Relaxed point defects in Na2HgGeO4 (Pmn21)

Each is one defect in a periodic cell, named by the atoms that it adds and removes. Nearby atoms may have rearranged, and its site needn't be the most stable one. Unless it was free, the lattice is the bulk crystal's, which may come from another functional.

One interstitial H atom (Ge8HHg8Na16O32, charge -1), loosely relaxed in r2SCAN:
65
Lattice="6.7873 6.2033 -5.6001 6.7873 -6.2033 -5.6001 -6.7873 6.2033 -5.6001" pbc="T T T"
O 6.79 5.4 -15.056
O 4.563 8.226 -14.947
Na 5.093 4.179 -14.153
Na 8.487 4.177 -14.153
O 3.438 7.335 -12.363
O 5.372 4.248 -11.883
O 8.214 4.25 -11.881
O 1.436 4.322 -11.881
O 1.432 10.515 -11.711
Na 1.677 2.107 -11.473
Hg 3.432 5.294 -11.359
Na 1.683 8.294 -11.352
Na 5.127 2.09 -11.26
Na 8.457 2.092 -11.249
Ge 6.792 5.059 -11.144
O 6.79 -1.181 -9.562
O 0.003 5.125 -9.494
O 6.789 4.807 -9.385
O 2.204 2.013 -9.337
O 3.395 5.56 -9.067
O -1.944 8.165 -9.097
O 1.944 8.163 -9.103
O 3.441 -0.656 -9.011
O 10.139 -0.655 -9.011
O 4.944 1.915 -9.007
O 8.617 1.911 -8.995
Na -1.727 4.071 -8.593
Na 1.731 4.07 -8.591
Na 5.076 -2.099 -8.519
Na 8.504 -2.098 -8.518
Hg 6.777 0.82 -8.486
Hg -0.007 1.08 -8.489
Ge 3.439 1.069 -8.542
Ge 10.128 1.07 -8.542
Hg 0.001 7.155 -8.498
Ge 3.368 7.25 -8.514
Na 4.994 4.082 -8.382
Na 8.586 4.084 -8.385
H -0.014 2.503 -7.657
O 3.355 1.131 -6.762
O -3.329 7.299 -6.743
O 3.329 7.299 -6.745
O 5.363 -1.886 -6.283
O -1.444 4.288 -6.324
O 1.452 4.286 -6.323
O 6.787 0.681 -6.181
O 0.006 6.857 -6.224
O 5.365 4.31 -6.11
Na 5.111 -4.097 -5.876
Hg 3.368 -0.911 -5.76
Ge 6.791 -1.011 -5.661
O 0.002 0.594 -5.745
Na -1.637 2.092 -5.733
Na 1.64 2.091 -5.733
Na 5.106 2.091 -5.746
Ge 0.004 5.15 -5.728
Hg -3.348 5.318 -5.679
Hg 3.356 5.32 -5.679
Ge 6.791 5.279 -5.648
O 3.398 -0.641 -3.467
O -1.981 1.949 -3.457
O 1.981 1.947 -3.457
Hg 0 0.812 -3.118
Ge 3.419 1.047 -2.911
O 0.002 0.684 -0.776

One interstitial H atom (Ge20HHg20Na40O80, charge +1), loosely relaxed in r2SCAN:
161
Lattice="-13.5745 0 0 -6.7873 -6.2033 11.2003 -6.7873 12.4066 5.6001" pbc="T T T"
O -11.659 1.933 2.078
O -10.186 -0.673 2.164
O -3.386 -0.634 2.201
O -4.847 1.943 2.195
O -15.58 1.983 2.179
O -8.801 1.933 2.444
Hg -13.668 0.978 2.596
Hg -6.755 0.895 2.75
Ge -10.282 0.999 2.674
Na -11.848 4.14 2.679
Na -15.29 4.168 2.73
Ge -3.415 1.042 2.773
Na -5.061 4.135 2.75
Na -8.529 4.163 2.773
O -10.605 0.952 4.505
O -16.948 1.095 4.541
O -10.201 7.329 4.533
H -11.58 0.689 4.589
O -16.984 7.283 4.561
O -8.173 -1.951 4.923
O -14.933 -1.837 4.914
O -13.254 0.652 4.931
O -12.124 4.366 4.912
O -12.079 -1.974 5.023
O -5.334 -1.897 4.991
O -6.862 0.66 5.023
O -8.239 4.234 5.021
O -14.979 4.263 4.986
O -5.361 4.251 4.99
O -6.815 6.822 5.023
O -13.605 6.9 5.019
O -18.943 10.458 4.957
O -15 10.482 4.988
O -12.148 10.504 4.966
O -8.22 10.464 5.008
Na -8.608 2.029 5.412
Hg -16.986 11.425 5.42
Hg -16.921 -0.94 5.549
Na -15.165 2.048 5.472
Na -5.145 2.07 5.52
Hg -16.965 5.236 5.533
Ge -13.568 5.21 5.547
Na -18.725 8.26 5.531
Na -15.268 8.301 5.535
Na -11.924 8.312 5.533
Na -8.457 8.273 5.531
Hg -10.178 11.472 5.503
Ge -13.492 -1.011 5.56
Ge -6.771 -1.022 5.58
Ge -6.796 5.136 5.581
Hg -10.16 5.327 5.559
Ge -13.574 11.396 5.561
Ge -6.783 11.37 5.562
Hg -10.081 -1.276 5.683
Na -12.008 2.362 5.776
O -6.847 -1.085 7.34
O -13.582 -1.046 7.322
O -13.523 5.097 7.317
O -20.319 11.319 7.337
O -13.564 11.315 7.334
O -6.779 5.09 7.351
O -15.548 1.918 7.718
O -8.811 1.904 7.695
O -11.636 -4.259 7.784
O -15.553 -4.236 7.76
O -8.776 -4.233 7.773
O -4.84 -4.24 7.819
O -16.973 -0.658 7.811
O -10.246 -0.664 7.842
O -18.421 1.917 7.765
O -16.947 5.535 7.816
O -10.164 5.561 7.836
O -18.388 8.12 7.78
O -15.527 8.122 7.787
O -11.603 8.139 7.783
O -8.741 8.146 7.786
O -11.653 1.959 7.9
Na -18.667 -2.048 8.324
Ge -16.977 1.038 8.345
Hg -6.833 0.991 8.315
Na -18.618 4.111 8.326
Na -15.272 4.113 8.302
Na -8.512 4.095 8.315
Hg -20.358 7.128 8.317
Hg -13.565 7.136 8.326
Na -18.62 10.293 8.338
Na -15.302 10.307 8.27
Na -11.83 10.321 8.329
Na -8.502 10.331 8.281
Na -15.293 -2.066 8.36
Na -11.909 -2.095 8.37
Na -8.532 -2.071 8.396
Hg -13.63 0.945 8.416
Ge -10.207 1.031 8.389
Na -11.832 4.171 8.424
Ge -16.959 7.222 8.369
Ge -10.171 7.253 8.38
O -10.196 -5.095 10.134
O -16.951 1.11 10.113
O -16.955 7.283 10.14
O -16.94 -5.087 10.156
O -10.14 1.076 10.153
O -10.168 7.326 10.151
O -6.806 -5.553 10.614
O -13.607 -5.521 10.636
O -18.942 -1.897 10.573
O -15.014 -1.94 10.62
O -12.159 -1.929 10.609
O -8.223 -1.918 10.61
O -20.369 0.681 10.587
O -21.789 4.267 10.577
O -18.928 4.282 10.58
O -14.978 4.273 10.568
O -20.381 6.859 10.601
O -13.543 6.854 10.614
O -13.579 0.653 10.662
O -12.114 4.276 10.652
Na -18.725 -4.092 11.027
Na -11.921 -4.112 11.135
Na -8.471 -4.104 11.115
Hg -16.981 -0.919 11.128
Na -18.691 2.093 11.113
Na -15.247 2.098 11.146
Na -11.883 2.079 11.134
Hg -16.95 5.231 11.12
Na -18.698 8.224 11.128
Na -15.216 8.246 11.117
Na -22.004 8.341 11.101
Na -11.898 8.301 11.146
Ge -20.369 -0.997 11.166
Ge -13.587 -1.039 11.212
Hg -10.197 -0.952 11.166
Na -22.025 2.092 11.167
Ge -20.363 5.177 11.161
Ge -13.562 5.174 11.187
Hg -10.146 5.298 11.153
Na -15.266 -4.11 11.252
O -20.362 -1.037 12.935
O -20.368 5.135 12.934
O -13.585 -1.094 12.977
O -13.603 5.135 12.957
O -16.969 -0.629 13.407
O -10.188 -0.645 13.433
O -11.623 1.931 13.395
O -22.344 1.954 13.411
O -18.401 1.958 13.365
O -15.542 1.95 13.386
O -23.764 5.582 13.441
O -16.963 5.572 13.406
Hg -20.362 0.997 13.936
Hg -13.586 0.965 13.947
Na -22.091 4.145 13.927
Na -18.632 4.15 13.911
Na -15.315 4.129 13.949
Na -11.86 4.123 13.892
Hg -20.396 7.162 13.938
Hg -13.604 7.174 13.916
Ge -23.767 1.04 13.992
Ge -16.979 1.056 13.963
Ge -23.758 7.273 13.981
Ge -16.986 7.256 13.961
